Relaxed crystal structures

GaTiAsO6 (P-31c), relaxed in r2SCAN+rVV10:
{"group": "P-31c", "cell": {"a": 4.82, "c": 8.384}, "sites": [["Ga", "2c", "1/3", "2/3", 0.25], ["Ti", "2d", "2/3", "1/3", 0.25], ["As", "2b", 0, 0, 0], ["O", "12i", 0.0054, 0.3221, 0.6221]]}

GaTiAsO6 (P42nm), relaxed in r2SCAN+rVV10:
{"group": "P4_2nm", "cell": {"a": 4.484, "c": 8.718}, "sites": [["Ga", "2a", 0, 0, 0], ["Ti", "2a", 0, 0, 0.3292], ["As", "2a", 0, 0, 0.6672], ["O", "4c", 0.3116, 0.3116, 0.0091], ["O", "4c", 0.3095, 0.3095, 0.3238], ["O", "4c", 0.2916, 0.2916, 0.6699]]}

GaTiAsO6 (Pnc2), relaxed in r2SCAN+rVV10:
{"group": "Pnc2", "cell": {"a": 4.821, "b": 4.406, "c": 16.19}, "sites": [["Ga", "2a", 0, 0, 0.0573], ["Ti", "2a", 0, 0, 0.3876], ["As", "2a", 0, 0, 0.7206], ["Ga", "2b", 0.5, 0, 0.2789], ["Ti", "2b", 0.5, 0, 0.6121], ["As", "2b", 0.5, 0, 0.9489], ["O", "4c", 0.1674, 0.2763, 0.1341], ["O", "4c", 0.1857, 0.2723, 0.4609], ["O", "4c", 0.1582, 0.2547, 0.7942], ["O", "4c", 0.6879, 0.2757, 0.206], ["O", "4c", 0.6606, 0.2764, 0.5355], ["O", "4c", 0.6619, 0.2556, 0.8762]]}

GaTiAsO6 (P-1), relaxed in r2SCAN+rVV10:
{"group": "P-1", "cell": {"a": 4.898, "b": 6.067, "c": 7.549, "alpha": 77.72, "beta": 111.06, "gamma": 91.28}, "sites": [["Ga", "2i", 0.0048, 0.9241, 0.8248], ["Ti", "2i", 0.0446, 0.4193, 0.8411], ["As", "2i", 0.3609, 0.2201, 0.5955], ["O", "2i", 0.1996, 0.137, -0.0123], ["O", "2i", 0.2019, 0.6268, -0.0162], ["O", "2i", 0.7333, 0.2081, 0.6733], ["O", "2i", 0.7741, 0.7131, 0.6534], ["O", "2i", 0.2493, 0.9706, 0.6752], ["O", "2i", 0.2536, 0.4333, 0.6709]]}

GaTiAsO6 (Pc), relaxed in r2SCAN+rVV10:
{"group": "Pc", "cell": {"a": 5.83, "b": 26.955, "c": 5.317, "beta": 123.09}, "sites": [["Ga", "2a", -0.0001, 0.0407, -0.0008], ["As", "2a", 0.5001, 0.0407, -0.0005], ["O", "2a", 0.1719, 0.0929, 0.3101], ["O", "2a", 0.8278, -0.0114, 0.6879], ["O", "2a", 0.645, 0.0866, 0.3156], ["O", "2a", 0.3553, -0.0053, 0.6838], ["Ga", "2a", 0.0002, 0.1221, 0.4998], ["As", "2a", 0.5, 0.1221, 0.4992], ["O", "2a", 0.1725, 0.07, 0.8109], ["O", "2a", 0.8269, 0.1744, 0.1897], ["O", "2a", 0.6444, 0.0761, 0.8149], ["O", "2a", 0.3569, 0.1681, 0.1839], ["Ga", "2a", 0, 0.2031, 0], ["As", "2a", 0.5, 0.2038, -0.0014], ["O", "2a", 0.1718, 0.254, 0.3091], ["O", "2a", 0.8282, 0.1512, 0.689], ["O", "2a", 0.641, 0.2512, 0.3106], ["O", "2a", 0.3555, 0.1575, 0.6837], ["Ga", "2a", 0.0029, 0.284, 0.5005], ["As", "2a", 0.4935, 0.2854, 0.498], ["O", "2a", 0.1709, 0.2326, 0.8098], ["O", "2a", 0.8508, 0.3379, 0.2069], ["O", "2a", 0.645, 0.2387, 0.8136], ["O", "2a", 0.3561, 0.3343, 0.2069], ["Ti", "2a", -0.0062, 0.3688, -0.0005], ["Ti", "2a", 0.5025, 0.3693, -0.0041], ["O", "2a", 0.1509, 0.4237, 0.2968], ["O", "2a", 0.8298, 0.3146, 0.6937], ["O", "2a", 0.6449, 0.4247, 0.2934], ["O", "2a", 0.3605, 0.3185, 0.6906], ["Ti", "2a", -0.0001, 0.4558, 0.5029], ["Ti", "2a", 0.4984, 0.4573, 0.4958], ["O", "2a", 0.1446, 0.4003, 0.7947], ["O", "2a", 0.8577, 0.5111, 0.2118], ["O", "2a", 0.6531, 0.4026, 0.7996], ["O", "2a", 0.3553, 0.512, 0.2149]]}

GaTiAsO6 (P21/c), relaxed in r2SCAN+rVV10:
{"group": "P2_1/c", "cell": {"a": 5.824, "b": 13.445, "c": 5.338, "beta": 123.06}, "sites": [["Ti", "2a", 0, 0, 0], ["Ti", "2b", 0.5, 0, 0], ["Ga", "4e", -0.0031, 0.1681, 0.4996], ["As", "4e", 0.5065, 0.169, 0.5012], ["O", "4e", 0.1752, 0.1076, 0.3108], ["O", "4e", 0.637, 0.1013, 0.3119], ["O", "4e", 0.147, 0.0604, 0.7963], ["O", "4e", 0.6517, 0.0728, 0.8027], ["O", "4e", 0.8294, 0.2684, 0.1885], ["O", "4e", 0.3566, 0.2644, 0.1892]]}

GaTiAsO6 (Pna21), relaxed in r2SCAN+rVV10:
{"group": "Pna2_1", "cell": {"a": 14.572, "b": 5.361, "c": 4.452}, "sites": [["Ti", "4a", 0.2492, 0.2306, 0], ["Ga", "4a", 0.4178, 0.9041, 0.0101], ["As", "4a", 0.4179, 0.396, 0.5126], ["O", "4a", 0.3137, 0.4263, 0.28], ["O", "4a", 0.303, 0.9273, 0.2168], ["O", "4a", 0.3667, 0.6568, 0.7096], ["O", "4a", 0.3609, 0.1724, 0.7692], ["O", "4a", 0.4668, 0.1382, 0.3132], ["O", "4a", 0.4754, 0.621, 0.2392]]}

GaAsO4 (Pnc2), relaxed in r2SCAN+rVV10:
{"group": "Pnc2", "cell": {"a": 4.815, "b": 4.334, "c": 5.325}, "sites": [["Ga", "2a", 0, 0, 0.165], ["As", "2b", 0.5, 0, 0.8437], ["O", "4c", 0.1889, 0.2855, 0.384], ["O", "4c", 0.6609, 0.2554, 0.6124]]}

GaTiAsO6 (P21/c), relaxed in r2SCAN+rVV10:
{"group": "P2_1/c", "cell": {"a": 5.827, "b": 13.446, "c": 5.333, "beta": 122.95}, "sites": [["Ti", "4e", 0.2574, 0.0007, -0.0033], ["Ga", "4e", 0.2481, 0.1706, 0.4992], ["As", "4e", 0.7569, 0.1673, 0.5037], ["O", "4e", 0.4215, 0.1097, 0.3074], ["O", "4e", 0.8921, 0.1002, 0.3145], ["O", "4e", 0.4065, 0.0655, 0.801], ["O", "4e", 0.894, 0.0683, 0.7979], ["O", "4e", 0.0798, 0.2707, 0.1926], ["O", "4e", 0.6105, 0.2637, 0.1908]]}

GaTiAsO6 (P321), relaxed in r2SCAN+rVV10:
{"group": "P321", "cell": {"a": 8.223, "c": 4.453}, "sites": [["Ga", "3e", 0.2965, 0, 0], ["Ti", "3f", 0.6342, 0, 0.5], ["As", "1b", 0, 0, 0.5], ["As", "2d", "1/3", "2/3", -0.0007], ["O", "6g", 0.0949, 0.881, 0.2792], ["O", "6g", 0.1222, 0.5517, 0.2364], ["O", "6g", 0.2235, 0.7699, 0.7775]]}

Ti2GeO6 (P42/mnm), relaxed in r2SCAN+rVV10:
{"group": "P4_2/mnm", "cell": {"a": 4.522, "c": 8.799}, "sites": [["Ti", "4e", 0, 0, 0.3344], ["Ge", "2a", 0, 0, 0], ["O", "4f", 0.2993, 0.2993, 0], ["O", "8j", 0.3074, 0.3074, 0.3385]]}

Ti2GeO6 (P321), relaxed in r2SCAN+rVV10:
{"group": "P321", "cell": {"a": 8.312, "c": 4.463}, "sites": [["Ti", "3e", 0.294, 0, 0], ["Ti", "3f", 0.6293, 0, 0.5], ["Ge", "1b", 0, 0, 0.5], ["Ge", "2d", "1/3", "2/3", -0.0008], ["O", "6g", 0.1006, 0.8829, 0.2732], ["O", "6g", 0.1164, 0.5483, 0.2373], ["O", "6g", 0.2207, 0.7736, 0.7727]]}
